Relaxed point defects in Ba3Mo2O9 (R-3c)

Each is one defect in a periodic cell, named by the atoms that it adds and removes. Nearby atoms may have rearranged, and its site needn't be the most stable one. Unless it was free, the lattice is the bulk crystal's, which may come from another functional.

One interstitial P atom (Ba12Mo8O36P, charge +5), loosely relaxed in r2SCAN:
57
Lattice="-5.0657 -8.774 0 -10.1313 0 0 0 -5.8493 -9.2916" pbc="T T T"
Mo -10.368 -11.582 -9.221
Mo -5.048 -8.734 -8.986
Mo -10.043 -5.98 -8.942
O -5.844 -13.305 -8.334
O -5.883 -10.149 -8.208
O -3.438 -8.775 -8.205
O -5.88 -7.35 -8.202
O -10.927 -7.288 -8.165
Ba -3.409 -5.828 -8.19
O -10.883 -12.979 -8.066
Ba -13.638 -11.673 -8.119
O -10.957 -10.301 -8.083
Ba -8.328 -8.847 -8.084
O -8.481 -5.875 -8.148
O -8.737 -11.687 -7.997
Mo -10.034 -11.764 -6.439
O -11.726 -11.743 -5.909
O -4.233 -10.256 -5.858
O -9.32 -10.275 -5.805
Ba -11.797 -8.794 -5.834
O -4.231 -7.371 -5.832
O -9.415 -7.134 -5.815
P -10.158 -5.851 -5.811
Ba -6.767 -5.859 -5.815
O -1.508 -5.839 -5.813
O -9.421 -4.564 -5.81
Ba -6.725 -11.723 -5.74
O -6.68 -8.783 -5.729
O -4.193 -4.394 -5.738
Mo -4.986 -8.822 -5.187
O -5.834 -10.033 -3.555
O -13.808 -8.753 -3.615
O -5.896 -7.361 -3.562
Ba -8.537 -8.9 -3.535
O -8.479 -5.88 -3.492
Ba -3.372 -5.815 -3.455
O -10.984 -10.316 -3.408
O -10.95 -7.237 -3.436
O -5.921 -4.354 -3.422
Ba -8.431 -2.857 -3.429
O -3.485 -2.927 -3.412
O -10.887 -4.48 -3.307
Mo -10.028 -5.924 -2.684
Mo -5.119 -2.969 -2.632
Mo -5.268 -8.604 -2.408
Ba -11.798 -8.885 -1.196
O -6.682 -8.769 -1.247
O -4.328 -7.473 -1.249
O -9.462 -7.087 -1.171
O -4.356 -4.207 -1.174
O -6.596 -2.919 -1.169
Ba -1.829 -2.872 -1.21
O -4.346 -1.628 -1.151
O -9.454 -1.241 -1.164
O -11.778 -5.848 -1.079
Ba -6.778 -5.708 -1.079
O -9.413 -4.565 -1.097

One interstitial P atom (Ba12Mo8O36P, charge -2, atomic moments summing to 0.9 μB), loosely relaxed in r2SCAN:
57
Lattice="-5.0657 -8.774 0 -10.1313 0 0 0 -5.8493 -9.2916" pbc="T T T"
Mo -5.088 -8.832 -8.955
Mo -10.199 -5.796 -8.767
O -10.908 -7.425 -8.353
O -6.021 -13.064 -8.263
O -5.864 -7.372 -8.261
O -8.43 -5.954 -8.337
O -3.46 -8.778 -8.186
O -10.922 -13.072 -8.109
Ba -13.451 -11.674 -8.133
O -5.908 -10.18 -8.123
Ba -8.479 -8.835 -8.127
Ba -3.489 -5.831 -8.091
O -8.675 -11.687 -7.972
O -10.933 -10.427 -8.013
Mo -10.129 -11.643 -6.551
P -10.172 -5.842 -6.333
O -11.805 -11.756 -5.87
O -9.443 -7.129 -5.872
O -1.529 -5.842 -5.871
O -9.422 -4.551 -5.904
O -4.317 -7.295 -5.756
Ba -6.822 -5.891 -5.816
O -4.269 -4.318 -5.823
Ba -6.718 -11.732 -5.72
O -9.378 -10.239 -5.743
Ba -11.866 -8.667 -5.723
O -6.75 -8.648 -5.748
O -4.282 -10.202 -5.591
Mo -5.103 -8.739 -4.891
Ba -8.436 -3.082 -3.578
O -6.11 -10.092 -3.51
Ba -8.448 -8.672 -3.519
O -13.553 -8.561 -3.526
O -5.869 -7.372 -3.452
Ba -3.394 -5.83 -3.497
O -11.012 -10.297 -3.423
O -8.497 -5.817 -3.41
O -10.934 -4.381 -3.387
O -5.882 -4.313 -3.357
O -3.493 -2.955 -3.413
O -10.942 -7.292 -3.335
Mo -10.157 -5.846 -2.561
Mo -5.091 -2.871 -2.609
Mo -5.019 -8.878 -2.374
O -9.247 -1.49 -1.489
Ba -11.819 -8.804 -1.185
O -9.182 -7.275 -1.16
Ba -6.741 -5.86 -1.213
O -11.875 -5.758 -1.179
Ba -1.761 -2.925 -1.211
O -4.327 -1.645 -1.199
O -6.535 -8.836 -1.081
O -4.332 -7.515 -1.078
O -9.299 -4.455 -1.14
O -4.351 -4.214 -1.104
O -6.555 -2.935 -1.131
Mo -10.178 -5.903 -0.109

One interstitial P atom (Ba12Mo8O36P, atomic moments summing to 0.9 μB), loosely relaxed in r2SCAN:
57
Lattice="-5.0657 -8.774 0 -10.1313 0 0 0 -5.8493 -9.2916" pbc="T T T"
Mo -5.071 -8.788 -8.982
Mo -10.148 -5.872 -8.736
O -5.95 -13.116 -8.311
O -11.022 -7.39 -8.275
O -8.393 -5.816 -8.285
O -5.903 -10.17 -8.203
O -3.463 -8.786 -8.193
O -5.88 -7.378 -8.22
O -10.886 -13.015 -8.067
Ba -13.483 -11.675 -8.135
O -8.626 -11.675 -8.079
O -10.92 -10.42 -8.052
Ba -8.436 -8.833 -8.12
Ba -3.452 -5.842 -8.118
Mo -10.171 -11.694 -6.563
P -10.154 -5.853 -6.297
O -1.512 -5.85 -5.859
O -9.413 -4.565 -5.85
O -4.251 -4.325 -5.863
Ba -6.73 -11.775 -5.773
O -11.792 -11.731 -5.826
O -9.358 -10.279 -5.843
Ba -11.811 -8.687 -5.764
O -9.412 -7.137 -5.842
Ba -6.869 -5.859 -5.764
O -4.294 -10.202 -5.744
O -6.729 -8.762 -5.739
O -4.257 -7.366 -5.737
Mo -5.09 -8.777 -4.993
O -5.885 -10.135 -3.507
O -13.643 -8.808 -3.526
Ba -8.487 -8.745 -3.503
O -5.885 -7.397 -3.524
Ba -3.368 -5.834 -3.505
Ba -8.497 -2.953 -3.5
O -10.964 -10.288 -3.432
O -10.986 -4.416 -3.358
O -5.889 -4.324 -3.423
O -3.477 -2.922 -3.419
O -10.998 -7.267 -3.35
O -8.514 -5.841 -3.335
Mo -10.168 -5.844 -2.576
Mo -5.098 -2.912 -2.64
Mo -5.089 -8.755 -2.317
Ba -11.825 -8.845 -1.177
O -6.617 -8.79 -1.162
O -4.311 -7.413 -1.221
Ba -6.717 -5.792 -1.182
O -4.349 -4.21 -1.16
O -6.572 -2.92 -1.181
Ba -1.774 -2.904 -1.181
O -4.338 -1.645 -1.176
O -9.325 -7.312 -1.097
O -11.8 -5.83 -1.107
O -9.326 -4.393 -1.094
O -9.376 -1.298 -1.133
Mo -10.121 -5.858 -0.115

One interstitial P atom (Ba12Mo8O36P, charge +2, atomic moments summing to 0.9 μB), loosely relaxed in r2SCAN:
57
Lattice="-5.0657 -8.774 0 -10.1313 0 0 0 -5.8493 -9.2916" pbc="T T T"
Mo -5.069 -8.796 -8.986
Mo -10.144 -5.866 -8.669
O -5.937 -13.113 -8.289
O -11.01 -7.39 -8.275
O -8.39 -5.831 -8.272
O -5.903 -10.168 -8.194
O -3.454 -8.791 -8.2
O -5.863 -7.374 -8.217
Ba -13.465 -11.663 -8.148
O -8.558 -11.689 -8.1
Ba -8.413 -8.803 -8.086
Ba -3.457 -5.885 -8.088
O -10.875 -12.973 -8.034
O -10.896 -10.448 -8.03
Mo -10.232 -11.706 -6.515
P -10.154 -5.855 -6.249
O -9.357 -10.298 -5.859
O -4.272 -4.337 -5.867
Ba -6.763 -11.79 -5.821
O -11.825 -11.722 -5.759
O -4.29 -10.212 -5.804
O -6.742 -8.764 -5.773
Ba -11.803 -8.693 -5.777
O -4.279 -7.379 -5.752
O -9.412 -7.141 -5.805
Ba -6.88 -5.858 -5.755
O -1.518 -5.857 -5.839
O -9.41 -4.571 -5.809
Mo -5.102 -8.813 -5.095
O -5.833 -10.046 -3.559
O -13.736 -8.787 -3.557
Ba -3.454 -5.81 -3.564
Ba -8.473 -8.781 -3.517
O -5.847 -7.468 -3.531
Ba -8.486 -2.932 -3.495
O -10.978 -10.277 -3.427
O -11.026 -7.267 -3.412
O -11.005 -4.418 -3.413
O -5.893 -4.322 -3.408
O -3.479 -2.913 -3.421
O -8.574 -5.857 -3.263
Mo -10.262 -5.85 -2.666
Mo -5.099 -2.895 -2.639
Mo -5.071 -8.731 -2.25
Ba -11.777 -8.845 -1.15
O -6.595 -8.771 -1.179
O -4.293 -7.412 -1.221
O -11.668 -5.839 -1.172
Ba -6.697 -5.753 -1.176
O -4.34 -4.215 -1.155
O -6.567 -2.917 -1.171
Ba -1.801 -2.93 -1.171
O -4.332 -1.643 -1.183
O -9.376 -1.291 -1.183
O -9.374 -7.29 -1.075
O -9.366 -4.401 -1.07
Mo -10.002 -5.845 -0.041

One interstitial P atom (Ba12Mo8O36P, charge +4, atomic moments summing to 0.7 μB), loosely relaxed in r2SCAN:
57
Lattice="-5.0657 -8.774 0 -10.1313 0 0 0 -5.8493 -9.2916" pbc="T T T"
Mo -9.916 -11.688 -9.239
Mo -5.074 -8.804 -8.984
Mo -10.157 -5.879 -8.805
O -5.927 -13.174 -8.276
O -8.453 -5.839 -8.258
Ba -13.489 -11.662 -8.177
O -5.903 -10.181 -8.196
O -3.452 -8.798 -8.203
O -10.983 -7.353 -8.245
O -5.864 -7.381 -8.208
O -8.511 -11.703 -8.092
Ba -8.379 -8.756 -8.08
Ba -3.45 -5.943 -8.078
O -10.847 -12.948 -8.038
O -10.856 -10.466 -8.036
Mo -10.271 -11.713 -6.45
P -10.16 -5.848 -6.151
O -9.377 -10.303 -5.858
O -1.52 -5.851 -5.86
O -4.295 -4.344 -5.859
Ba -6.78 -11.758 -5.805
O -4.294 -10.215 -5.814
O -6.755 -8.763 -5.772
Ba -11.831 -8.719 -5.779
O -9.416 -7.133 -5.828
O -9.416 -4.564 -5.838
O -11.867 -11.719 -5.736
O -4.281 -7.378 -5.742
Ba -6.866 -5.869 -5.737
Mo -5.109 -8.821 -5.125
O -5.83 -10.039 -3.56
O -13.728 -8.786 -3.552
Ba -8.474 -8.802 -3.486
O -5.85 -7.458 -3.518
O -11.031 -7.267 -3.469
Ba -3.497 -5.777 -3.548
O -11.003 -4.415 -3.456
Ba -8.459 -2.927 -3.453
O -10.982 -10.264 -3.42
O -5.897 -4.305 -3.411
O -3.481 -2.903 -3.424
O -8.611 -5.859 -3.279
Mo -10.307 -5.855 -2.726
Mo -5.098 -2.879 -2.633
Mo -5.057 -8.725 -2.312
O -6.571 -8.779 -1.163
O -4.297 -7.434 -1.193
O -11.566 -5.839 -1.194
Ba -6.665 -5.752 -1.204
O -4.333 -4.213 -1.16
O -6.569 -2.919 -1.163
Ba -1.813 -2.929 -1.171
O -4.334 -1.632 -1.177
O -9.388 -1.285 -1.168
Ba -11.772 -8.845 -1.136
O -9.389 -7.192 -1.098
O -9.375 -4.488 -1.083

One interstitial Co atom (Ba12CoMo8O36, charge +3), loosely relaxed in r2SCAN:
57
Lattice="-5.0657 -8.774 0 -10.1313 0 0 0 -5.8493 -9.2916" pbc="T T T"
Co -5.073 -14.613 -9.29
Mo -5.084 -8.784 -8.98
Ba -13.465 -11.704 -8.177
O -5.884 -10.195 -8.201
Ba -8.469 -8.857 -8.176
O -3.459 -8.792 -8.21
O -5.889 -7.382 -8.199
Ba -3.436 -5.811 -8.185
O -5.837 -13.346 -8.107
O -10.887 -13.001 -8.124
O -8.65 -11.715 -8.112
O -10.883 -10.421 -8.134
O -10.883 -7.173 -8.133
O -8.648 -5.819 -8.105
Mo -10.164 -5.91 -6.895
Mo -10.13 -11.723 -6.659
O -11.768 -11.718 -5.9
Ba -6.819 -11.691 -5.857
O -9.336 -10.306 -5.887
Ba -6.731 -5.797 -5.858
O -4.261 -4.355 -5.88
O -4.295 -10.221 -5.76
Ba -11.816 -8.885 -5.83
O -6.722 -8.755 -5.801
O -4.223 -7.38 -5.823
O -9.428 -7.214 -5.751
O -1.519 -5.804 -5.732
O -9.361 -4.622 -5.687
Mo -5.083 -8.76 -5.164
Mo -10.127 -5.828 -4.12
O -13.705 -8.82 -3.564
O -5.787 -7.48 -3.586
O -5.873 -10.075 -3.545
O -10.991 -7.253 -3.539
O -8.495 -5.914 -3.474
O -10.929 -4.417 -3.456
O -10.962 -10.303 -3.384
Ba -8.508 -8.831 -3.441
Ba -3.41 -5.807 -3.432
O -5.891 -4.344 -3.396
Ba -8.363 -2.946 -3.425
O -3.449 -2.931 -3.408
Mo -5.066 -2.941 -2.626
Mo -5.075 -8.81 -2.391
O -6.575 -8.785 -1.175
O -4.349 -7.467 -1.182
O -4.333 -4.226 -1.173
O -6.566 -2.934 -1.152
O -4.326 -1.647 -1.162
O -9.365 -1.294 -1.171
Ba -11.781 -8.828 -1.109
O -9.341 -7.257 -1.073
O -11.771 -5.861 -1.091
Ba -6.746 -5.806 -1.105
O -9.326 -4.454 -1.08
Ba -1.776 -2.947 -1.104
Mo -10.156 -5.848 -0.304

One interstitial Co atom (Ba12CoMo8O36, charge +1, atomic moments summing to 2 μB), loosely relaxed in r2SCAN:
57
Lattice="-5.0657 -8.774 0 -10.1313 0 0 0 -5.8493 -9.2916" pbc="T T T"
Co -5.026 -14.389 -9.29
Mo -5.091 -8.755 -9.019
O -5.879 -10.176 -8.258
O -3.462 -8.779 -8.261
O -5.9 -7.351 -8.248
Ba -3.421 -5.792 -8.163
O -10.862 -12.991 -8.092
Ba -13.483 -11.682 -8.095
O -8.643 -11.689 -8.086
O -10.884 -10.416 -8.106
Ba -8.461 -8.847 -8.147
O -10.965 -7.257 -8.011
O -5.827 -13.212 -7.89
O -8.572 -5.711 -7.939
Mo -10.19 -5.959 -6.968
Mo -10.109 -11.717 -6.635
O -11.753 -11.714 -5.88
O -9.332 -10.289 -5.871
O -6.707 -8.807 -5.89
O -4.225 -7.374 -5.919
O -4.24 -4.348 -5.861
Ba -6.744 -11.735 -5.787
O -4.264 -10.205 -5.764
Ba -11.801 -8.831 -5.767
Ba -6.8 -5.798 -5.835
O -9.349 -7.175 -5.715
O -1.509 -5.857 -5.673
O -9.403 -4.599 -5.561
Mo -5.088 -8.725 -5.175
Mo -10.097 -5.799 -4.121
O -5.799 -7.522 -3.719
O -5.844 -10.103 -3.583
O -13.694 -8.782 -3.632
Ba -8.434 -8.798 -3.486
O -10.931 -7.28 -3.539
Ba -3.403 -5.877 -3.505
Ba -8.376 -2.902 -3.483
O -10.95 -10.305 -3.399
O -8.478 -5.896 -3.399
O -10.966 -4.459 -3.368
O -5.876 -4.341 -3.428
O -3.426 -2.916 -3.443
Mo -5.037 -2.947 -2.659
Mo -5.045 -8.86 -2.331
O -4.329 -7.345 -1.414
O -6.638 -8.685 -1.333
O -9.257 -1.348 -1.285
Ba -11.766 -8.797 -1.176
Ba -6.731 -5.811 -1.16
O -4.314 -4.194 -1.215
O -6.551 -2.931 -1.187
O -4.321 -1.621 -1.196
Ba -1.77 -2.931 -1.126
O -9.345 -7.246 -1.031
O -11.782 -5.86 -1.042
O -9.332 -4.436 -1.04
Mo -10.162 -5.835 -0.274

One interstitial Co atom (Ba12CoMo8O36, charge -1), loosely relaxed in r2SCAN:
57
Lattice="-5.0657 -8.774 0 -10.1313 0 0 0 -5.8493 -9.2916" pbc="T T T"
Mo -5.066 -8.731 -9.069
Ba -13.392 -11.936 -8.357
O -5.935 -7.3 -8.384
O -10.865 -12.999 -8.196
O -8.643 -11.697 -8.202
O -10.89 -10.441 -8.184
O -5.956 -10.165 -8.183
O -3.34 -8.518 -8.218
O -5.844 -13.235 -8.077
Ba -8.405 -8.806 -8.131
O -10.864 -7.316 -8.081
Ba -3.447 -5.82 -8.098
O -8.497 -5.868 -8.023
Mo -10.148 -5.884 -7.289
Co -4.28 -9.6 -7.095
Mo -10.219 -11.692 -6.716
O -9.363 -10.306 -5.956
O -4.298 -4.309 -5.96
Ba -6.831 -11.767 -5.863
O -11.82 -11.726 -5.929
O -1.496 -5.873 -5.867
Ba -11.729 -8.709 -5.797
O -9.39 -7.171 -5.798
Ba -6.781 -5.911 -5.803
O -9.377 -4.639 -5.799
O -4.369 -7.205 -5.703
O -4.573 -10.546 -5.569
O -6.76 -8.741 -5.618
Mo -5.031 -8.792 -5.001
Mo -10.079 -5.846 -4.349
O -13.689 -8.816 -3.642
O -10.938 -7.254 -3.604
Ba -3.397 -5.913 -3.564
O -10.934 -4.454 -3.608
O -10.936 -10.323 -3.508
Ba -8.367 -8.777 -3.477
O -8.485 -5.866 -3.534
Ba -8.475 -2.897 -3.479
O -5.848 -10.031 -3.385
O -5.799 -7.479 -3.412
O -5.826 -4.379 -3.421
O -3.421 -2.97 -3.441
Mo -5.056 -2.924 -2.697
Mo -5.126 -8.781 -2.026
Ba -11.795 -8.825 -1.286
O -4.168 -7.383 -1.334
O -6.547 -2.964 -1.262
O -4.299 -1.624 -1.286
O -9.245 -1.373 -1.297
Ba -6.676 -5.794 -1.152
Ba -1.724 -2.946 -1.156
O -6.658 -8.77 -1.118
O -9.27 -7.273 -1.142
O -11.685 -5.859 -1.14
O -9.288 -4.423 -1.121
O -4.281 -4.2 -1.129
Mo -10.052 -5.863 -0.368

One interstitial Co atom (Ba12CoMo8O36, atomic moments summing to 1 μB), loosely relaxed in r2SCAN:
57
Lattice="-5.0657 -8.774 0 -10.1313 0 0 0 -5.8493 -9.2916" pbc="T T T"
Mo -5.108 -8.666 -9.134
Ba -13.356 -11.969 -8.379
O -5.917 -7.249 -8.386
O -10.855 -12.995 -8.207
O -8.635 -11.703 -8.205
O -10.878 -10.429 -8.194
O -5.997 -10.085 -8.176
O -3.393 -8.572 -8.238
O -5.836 -13.202 -8.057
Ba -8.446 -8.798 -8.138
O -10.919 -7.284 -8.075
Ba -3.422 -5.804 -8.13
O -8.515 -5.876 -8.008
Mo -10.167 -5.873 -7.279
Co -4.43 -9.68 -7.189
Mo -10.178 -11.697 -6.723
O -11.791 -11.728 -5.956
O -9.347 -10.303 -5.956
O -4.275 -4.322 -5.965
O -1.494 -5.859 -5.853
Ba -6.777 -11.761 -5.81
Ba -11.725 -8.726 -5.8
O -9.406 -7.177 -5.801
Ba -6.798 -5.865 -5.813
O -9.371 -4.628 -5.781
O -4.268 -7.294 -5.694
O -6.745 -8.789 -5.611
O -4.392 -10.405 -5.534
Mo -5.074 -8.721 -4.919
Mo -10.078 -5.86 -4.343
O -10.943 -7.274 -3.61
O -10.933 -4.473 -3.591
O -10.931 -10.341 -3.519
O -13.709 -8.819 -3.538
Ba -8.374 -8.779 -3.458
O -5.811 -7.492 -3.472
O -8.482 -5.884 -3.536
Ba -3.365 -5.909 -3.531
O -5.847 -4.387 -3.45
O -3.416 -2.981 -3.467
O -5.846 -10.052 -3.355
Ba -8.471 -2.921 -3.442
Mo -5.048 -2.954 -2.734
Mo -5.097 -8.832 -1.988
Ba -11.777 -8.804 -1.331
O -4.211 -7.38 -1.333
O -6.562 -2.944 -1.274
O -4.311 -1.614 -1.306
O -11.687 -5.866 -1.156
O -4.309 -4.194 -1.171
O -9.268 -1.401 -1.208
O -6.665 -8.745 -1.144
O -9.271 -7.274 -1.147
Ba -6.675 -5.812 -1.149
O -9.282 -4.43 -1.126
Ba -1.736 -2.967 -1.143
Mo -10.054 -5.864 -0.373

One interstitial Co atom (Ba12CoMo8O36, charge +2, atomic moments summing to 1 μB), loosely relaxed in r2SCAN:
57
Lattice="-5.0657 -8.774 0 -10.1313 0 0 0 -5.8493 -9.2916" pbc="T T T"
Mo -5.08 -8.796 -8.996
O -5.895 -10.208 -8.233
Ba -8.471 -8.863 -8.163
O -3.465 -8.811 -8.222
O -5.888 -7.387 -8.224
Ba -3.458 -5.826 -8.171
O -5.838 -13.372 -8.059
O -10.895 -13.021 -8.118
Ba -13.477 -11.742 -8.144
O -8.65 -11.726 -8.103
O -10.885 -10.452 -8.109
O -8.67 -5.861 -8.061
O -10.983 -7.367 -7.937
Mo -10.24 -6.034 -6.931
Mo -10.144 -11.728 -6.645
Ba -6.794 -11.762 -5.88
O -11.777 -11.735 -5.879
O -9.341 -10.322 -5.874
O -6.753 -8.789 -5.89
Ba -6.779 -5.823 -5.855
O -4.266 -4.373 -5.889
O -4.3 -10.253 -5.812
O -4.259 -7.431 -5.771
Ba -11.848 -8.889 -5.748
O -9.375 -7.192 -5.694
O -1.545 -5.82 -5.717
O -9.398 -4.645 -5.648
Mo -5.152 -8.841 -5.167
Mo -10.067 -5.772 -4.124
O -5.836 -10.005 -3.61
O -13.666 -8.828 -3.57
O -5.822 -7.465 -3.629
O -10.945 -7.217 -3.556
Ba -3.372 -5.785 -3.525
O -10.95 -10.281 -3.387
Ba -8.456 -8.809 -3.433
O -8.465 -5.863 -3.398
O -10.928 -4.396 -3.429
O -5.88 -4.325 -3.413
Ba -8.403 -2.892 -3.399
O -3.437 -2.915 -3.415
Mo -5.06 -2.93 -2.641
Mo -4.992 -8.662 -2.365
O -4.272 -7.293 -1.357
O -6.557 -8.757 -1.216
O -4.334 -4.197 -1.185
O -6.57 -2.924 -1.176
O -4.323 -1.629 -1.166
O -9.368 -1.269 -1.208
Ba -11.761 -8.818 -1.122
O -9.338 -7.259 -1.058
O -11.766 -5.849 -1.068
Ba -6.747 -5.799 -1.126
O -9.328 -4.442 -1.052
Ba -1.752 -2.904 -1.131
Mo -10.153 -5.849 -0.291
Co -5.068 -8.755 -0.002

One interstitial Co atom (Ba12CoMo8O36, charge +4, atomic moments summing to 2.8 μB), loosely relaxed in r2SCAN:
57
Lattice="-5.0657 -8.774 0 -10.1313 0 0 0 -5.8493 -9.2916" pbc="T T T"
Co -5.089 -14.589 -9.287
Mo -5.08 -8.807 -8.979
Ba -13.482 -11.706 -8.157
O -5.892 -10.213 -8.214
Ba -8.477 -8.86 -8.184
O -3.466 -8.802 -8.201
O -5.904 -7.398 -8.217
O -8.745 -5.886 -8.196
Ba -3.513 -5.83 -8.179
O -10.9 -13.026 -8.13
O -8.674 -11.73 -8.109
O -10.889 -10.45 -8.123
O -5.85 -13.359 -8.033
O -10.961 -7.313 -7.976
Mo -10.375 -6.012 -6.834
Mo -10.149 -11.716 -6.642
O -11.796 -11.74 -5.898
Ba -6.834 -11.713 -5.852
O -9.355 -10.308 -5.875
O -6.815 -8.768 -5.892
Ba -6.778 -5.78 -5.91
O -4.273 -4.357 -5.891
Ba -11.866 -8.939 -5.794
O -4.284 -7.403 -5.81
O -4.345 -10.215 -5.729
O -9.417 -7.164 -5.716
O -1.656 -5.871 -5.731
O -9.442 -4.667 -5.692
Mo -5.213 -8.765 -5.207
Mo -10.018 -5.801 -4.079
O -5.766 -7.513 -3.621
O -5.802 -9.993 -3.54
O -13.542 -8.79 -3.542
O -10.908 -7.229 -3.548
Ba -3.372 -5.749 -3.476
O -10.902 -4.411 -3.469
O -10.938 -10.292 -3.387
Ba -8.459 -8.831 -3.391
O -8.409 -5.866 -3.403
O -5.856 -4.332 -3.411
Ba -8.333 -2.945 -3.442
O -3.411 -2.906 -3.402
Mo -5.042 -2.932 -2.644
Mo -4.835 -8.744 -2.451
O -4.309 -7.354 -1.328
O -4.333 -4.2 -1.171
O -6.553 -2.919 -1.173
O -4.318 -1.628 -1.156
O -9.367 -1.298 -1.22
Ba -11.697 -8.811 -1.113
O -6.494 -8.748 -1.079
O -9.322 -7.247 -1.07
O -11.767 -5.862 -1.082
Ba -6.732 -5.798 -1.124
O -9.332 -4.438 -1.075
Ba -1.752 -2.943 -1.118
Mo -10.151 -5.839 -0.309

One interstitial Fe atom (Ba12FeMo8O36, charge +2, atomic moments summing to 3.9 μB), loosely relaxed in r2SCAN:
57
Lattice="-5.0657 -8.774 0 -10.1313 0 0 0 -5.8493 -9.2916" pbc="T T T"
Fe -10.121 -5.856 -9.288
Mo -5.045 -8.778 -9.006
O -5.864 -10.18 -8.236
Ba -8.436 -8.853 -8.152
O -3.424 -8.777 -8.233
O -5.85 -7.366 -8.24
O -10.86 -12.993 -8.1
Ba -13.426 -11.687 -8.149
O -8.625 -11.701 -8.099
O -10.86 -10.42 -8.101
Ba -3.434 -5.809 -8.138
O -5.838 -13.274 -7.981
O -10.896 -7.24 -7.985
O -8.556 -5.832 -7.98
Mo -10.14 -5.885 -6.897
Mo -10.119 -11.698 -6.638
O -11.747 -11.704 -5.871
O -9.305 -10.29 -5.873
O -4.244 -10.202 -5.862
O -6.703 -8.749 -5.883
O -4.236 -4.338 -5.877
Ba -6.787 -11.73 -5.837
Ba -11.786 -8.817 -5.797
O -4.223 -7.374 -5.794
Ba -6.732 -5.804 -5.828
O -9.372 -7.16 -5.664
O -1.498 -5.831 -5.676
O -9.361 -4.585 -5.624
Mo -5.084 -8.803 -5.19
Mo -10.085 -5.83 -4.095
O -5.8 -10.04 -3.666
O -13.663 -8.797 -3.607
O -5.793 -7.467 -3.619
Ba -8.429 -8.824 -3.456
O -10.943 -7.256 -3.485
Ba -3.379 -5.807 -3.492
Ba -8.379 -2.899 -3.451
O -10.929 -10.29 -3.409
O -8.463 -5.879 -3.407
O -10.919 -4.425 -3.427
O -5.86 -4.337 -3.411
O -3.418 -2.924 -3.415
Mo -5.046 -2.928 -2.648
Mo -5.016 -8.737 -2.388
O -6.607 -8.798 -1.306
O -4.267 -7.387 -1.297
O -9.327 -1.355 -1.306
O -4.304 -4.208 -1.184
O -6.539 -2.927 -1.185
O -4.305 -1.635 -1.186
Ba -11.729 -8.82 -1.144
O -11.739 -5.85 -1.053
Ba -6.73 -5.775 -1.133
Ba -1.738 -2.94 -1.139
O -9.312 -7.263 -1.045
O -9.299 -4.449 -1.049
Mo -10.119 -5.851 -0.28

One interstitial Fe atom (Ba12FeMo8O36, charge +4, atomic moments summing to 1.9 μB), loosely relaxed in r2SCAN:
57
Lattice="-5.0657 -8.774 0 -10.1313 0 0 0 -5.8493 -9.2916" pbc="T T T"
Mo -5.085 -8.764 -8.986
Ba -13.447 -11.675 -8.176
O -5.894 -10.167 -8.198
Ba -8.456 -8.853 -8.168
O -3.463 -8.765 -8.208
O -5.909 -7.37 -8.206
O -10.844 -7.171 -8.153
O -8.624 -5.843 -8.165
Ba -3.512 -5.788 -8.216
O -5.768 -13.304 -8.137
O -10.896 -12.991 -8.125
O -8.654 -11.707 -8.14
O -10.893 -10.409 -8.137
Mo -10.309 -5.878 -6.871
Mo -10.147 -11.731 -6.671
O -11.772 -11.719 -5.893
O -9.346 -10.295 -5.912
Ba -11.79 -8.908 -5.853
O -4.242 -7.335 -5.87
Ba -6.754 -5.808 -5.896
O -4.254 -4.34 -5.889
Ba -6.851 -11.631 -5.844
O -4.279 -10.21 -5.829
O -9.439 -7.136 -5.757
O -1.641 -5.83 -5.828
O -6.689 -8.749 -5.672
O -9.423 -4.614 -5.719
Mo -4.989 -8.749 -5.182
Mo -10.053 -5.817 -4.121
O -13.792 -8.781 -3.608
O -10.964 -7.236 -3.593
O -5.881 -10.122 -3.482
Ba -8.584 -8.851 -3.47
O -5.841 -7.437 -3.508
O -10.941 -4.426 -3.527
O -10.975 -10.305 -3.396
O -8.462 -5.869 -3.419
Ba -3.382 -5.794 -3.421
O -5.884 -4.347 -3.408
Ba -8.369 -2.908 -3.396
O -3.454 -2.912 -3.401
Mo -5.079 -2.948 -2.628
Mo -5.233 -8.787 -2.428
O -4.303 -7.485 -1.157
O -4.339 -4.218 -1.169
O -6.575 -2.93 -1.169
O -4.336 -1.631 -1.163
O -9.356 -1.256 -1.169
Ba -11.773 -8.807 -1.14
O -6.58 -8.758 -1.118
O -9.349 -7.233 -1.098
O -11.769 -5.845 -1.096
Ba -6.755 -5.746 -1.09
O -9.344 -4.419 -1.095
Ba -1.801 -2.979 -1.103
Mo -10.146 -5.824 -0.315
Fe -15.084 -8.75 -0.002
